Relaxed structures: Imm2 Cu2GeTe3(010) on Pmmn CuTe(001)

4 cells of Cu2GeTe3(010) on 8 of CuTe(001), with [100] along [120]; the film is strained by +2.5% and −1.4% in the plane and −0.4% along its normal. The learned potential PET-MAD placed the film on the substrate, for up to three pairs of terminations. DFT then relaxed up to 6 Å on each side of the interface, with the rest of the substrate held and the rest of the film rigid, and the same atoms of each slab alone.

The interface (48 Cu, 8 Ge and 56 Te atoms), relaxed in r2SCAN+rVV10:
112
Lattice="3.1949 7.9688 0 -9.5846 7.9688 0 0 0 38.4" pbc="T T F"
Te -1.6 3.971 6.807
Te -7.99 7.956 6.807
Te -4.795 7.956 6.807
Te -1.6 7.956 6.807
Te 1.595 7.956 6.807
Te -7.99 11.94 6.807
Te -4.795 11.94 6.807
Te -1.6 11.94 6.807
Cu -1.596 1.979 8.47
Cu -4.791 5.963 8.47
Cu -1.596 5.963 8.47
Cu 1.599 5.963 8.47
Cu -7.986 9.947 8.47
Cu -4.791 9.947 8.47
Cu -1.596 9.947 8.47
Cu -4.791 13.932 8.47
Cu -3.189 3.976 8.989
Cu 0.006 3.976 8.989
Cu -6.384 7.96 8.989
Cu -3.189 7.96 8.989
Cu 0.006 7.96 8.989
Cu -6.384 11.945 8.989
Cu -3.189 11.945 8.989
Cu -6.384 15.929 8.989
Te -0.003 1.985 10.642
Te -6.393 5.969 10.642
Te -3.198 5.969 10.642
Te -0.003 5.969 10.642
Te -6.393 9.953 10.642
Te -3.198 9.953 10.642
Te -0.003 9.953 10.642
Te -6.393 13.938 10.642
Te -1.581 3.993 13.815
Te 1.591 3.973 13.826
Te -4.816 7.938 13.801
Te -8.01 7.958 13.821
Te -1.586 7.965 13.798
Te 1.614 7.972 13.813
Te -4.831 11.933 13.793
Te -1.592 11.947 13.797
Cu -4.924 9.937 15.435
Cu -1.503 9.956 15.436
Cu -1.604 2.004 15.473
Cu -4.806 5.955 15.465
Cu -1.561 5.984 15.464
Cu 1.635 5.977 15.477
Cu -7.96 9.945 15.492
Cu -4.871 13.921 15.459
Cu -3.206 7.944 15.922
Cu -3.229 11.917 15.906
Cu -3.171 3.997 15.986
Cu 0.023 3.998 16.012
Cu -6.432 7.925 16.003
Cu 0.048 7.982 15.985
Cu 3.183 7.97 16.03
Cu -6.429 11.935 16.045
Te -3.183 9.928 17.547
Te -6.435 5.898 17.609
Te -3.196 5.985 17.649
Te 0.006 2.006 17.668
Te -0.012 6.024 17.657
Te -6.377 9.911 17.701
Te 0.003 9.983 17.675
Te -6.406 13.928 17.715
Te 0.465 4.271 20.91
Te 2.052 8.272 20.883
Te -3.58 10.395 20.936
Te -5.095 6.389 20.969
Cu 2.332 5.848 21.441
Cu 0.723 1.852 21.485
Cu -3.255 7.984 21.51
Cu -1.68 11.924 21.495
Te -3.104 3.329 23.132
Ge -0.74 4.727 23.14
Te -1.501 7.324 23.14
Ge 0.865 8.707 23.134
Ge -6.331 6.754 23.191
Te -7.097 9.331 23.173
Ge -4.738 10.749 23.205
Te -5.512 13.324 23.163
Cu -4.494 3.773 25.233
Cu -2.903 7.757 25.237
Te 0.604 4.296 25.34
Te 2.202 8.282 25.337
Cu -8.505 9.772 25.254
Cu -6.908 13.757 25.254
Te -4.974 6.265 25.358
Te -3.374 10.252 25.363
Te -2.986 3.288 27.249
Te -1.389 7.272 27.249
Te -6.98 9.265 27.249
Te -5.383 13.249 27.249
Cu -0.915 4.778 27.334
Cu -6.506 6.77 27.334
Cu 0.683 8.762 27.334
Cu -4.908 10.755 27.334
Ge -4.324 3.756 29.442
Te 0.533 4.334 29.398
Te -5.058 6.326 29.398
Ge -2.726 7.74 29.442
Te 2.131 8.319 29.398
Ge -8.317 9.732 29.442
Te -3.46 10.311 29.398
Ge -6.72 13.717 29.442
Cu -1.312 4.929 30.974
Cu -6.903 6.921 30.974
Cu 0.285 8.914 30.974
Cu -5.306 10.906 30.974
Te -3.13 3.351 31.679
Te -1.533 7.335 31.679
Te -7.124 9.327 31.679
Te -5.526 13.312 31.679

The strained slab of Imm2 Cu2GeTe3(010) alone (16 Cu, 8 Ge and 24 Te atoms), relaxed in r2SCAN+rVV10:
48
Lattice="3.1949 7.9688 0 -9.5846 7.9688 0 0 0 24" pbc="T T F"
Te 0.465 4.338 6.616
Te -5.126 6.33 6.615
Te 2.063 8.322 6.615
Te -3.528 10.314 6.616
Cu 0.688 1.935 7.283
Cu 2.286 5.92 7.283
Cu -3.305 7.912 7.283
Cu -1.708 11.897 7.283
Te -3.107 3.339 8.895
Ge -0.741 4.739 8.853
Ge -6.332 6.732 8.853
Te -1.51 7.323 8.895
Ge 0.857 8.724 8.852
Te -7.101 9.315 8.895
Ge -4.734 10.716 8.853
Te -5.503 13.3 8.895
Cu -4.522 3.777 10.978
Cu -2.924 7.762 10.978
Cu -8.515 9.754 10.978
Cu -6.918 13.739 10.978
Te 0.6 4.276 11.051
Te -4.991 6.268 11.051
Te 2.198 8.26 11.05
Te -3.393 10.252 11.05
Te -2.994 3.28 12.966
Te -1.396 7.265 12.966
Te -6.987 9.257 12.966
Te -5.39 13.242 12.966
Cu -0.922 4.77 13.051
Cu -6.513 6.763 13.051
Cu 0.675 8.755 13.051
Cu -4.916 10.747 13.051
Te 0.526 4.327 15.115
Te -5.065 6.319 15.115
Te 2.123 8.311 15.115
Te -3.468 10.303 15.115
Ge -4.331 3.748 15.159
Ge -2.733 7.732 15.159
Ge -8.324 9.725 15.159
Ge -6.727 13.709 15.159
Cu -1.319 4.921 16.691
Cu -6.911 6.914 16.691
Cu 0.278 8.906 16.691
Cu -5.313 10.898 16.691
Te -3.138 3.343 17.396
Te -1.54 7.328 17.396
Te -7.131 9.32 17.396
Te -5.534 13.304 17.396
